Relaxed structures: P21/c MoO2(10-1) on Cmcm ZrSi(001)

2 cells of MoO2(10-1) on 3 of ZrSi(001), with [1-11] along [310]; the film is strained by +2.1% and +1.4% in the plane and −2.4% along its normal. The learned potential PET-MAD placed the film on the substrate, for up to three pairs of terminations. DFT then relaxed up to 6 Å on each side of the interface, with the rest of the substrate held and the rest of the film rigid, and the same atoms of each slab alone.

The strained slab of P21/c MoO2(10-1) alone (20 Mo and 40 O atoms), relaxed in r2SCAN+rVV10:
60
Lattice="5.6443 4.9663 0 -5.6443 4.9663 0 0 0 25.6" pbc="T T F"
O 0.086 1.411 6.753
O 0.086 6.377 6.753
O -2.859 7.298 7.181
O 2.785 7.298 7.181
Mo -1.319 1.566 7.975
Mo -1.319 6.533 7.975
Mo 1.317 1.639 8.205
Mo 1.317 6.605 8.205
O -2.83 5.456 8.898
O 2.814 5.456 8.898
O -0.058 0.47 9.126
O -0.058 5.436 9.126
O -1.396 2.933 9.31
O -1.396 7.899 9.309
O 1.3 3.067 9.427
O 1.3 8.033 9.427
Mo -2.71 4.032 10.385
Mo 2.934 4.032 10.385
Mo -0.234 4.004 10.509
Mo -0.234 8.97 10.509
O -4.256 4.992 11.376
O 1.389 4.992 11.375
O -1.537 5.112 11.549
O 4.107 5.112 11.549
O -2.881 2.619 11.674
O 2.763 2.619 11.674
O -0.138 2.518 11.84
O -0.138 7.485 11.84
Mo 1.469 1.505 12.712
Mo 1.469 6.471 12.712
Mo -1.686 1.594 12.884
Mo -1.686 6.56 12.884
O -0.077 0.601 13.781
O -0.077 5.567 13.781
O -2.975 5.476 13.949
O 2.67 5.476 13.949
O 1.319 2.96 14.05
O 1.319 7.926 14.05
O -1.598 3.086 14.21
O -1.598 8.052 14.21
Mo 0.011 4.071 15.075
Mo 0.011 9.037 15.075
Mo -3.139 4.02 15.2
Mo 2.506 4.02 15.2
O -1.507 5.008 16.186
O 4.137 5.008 16.186
O -4.445 5.084 16.327
O 1.199 5.084 16.327
O -0.147 2.648 16.488
O -0.147 7.614 16.488
O 2.629 2.61 16.668
O 2.629 7.576 16.668
Mo -1.506 1.465 17.401
Mo -1.506 6.431 17.401
Mo 1.107 1.528 17.556
Mo 1.107 6.495 17.556
O -2.976 5.925 18.536
O 2.668 5.925 18.536
O -0.266 1.519 18.861
O -0.266 6.486 18.861
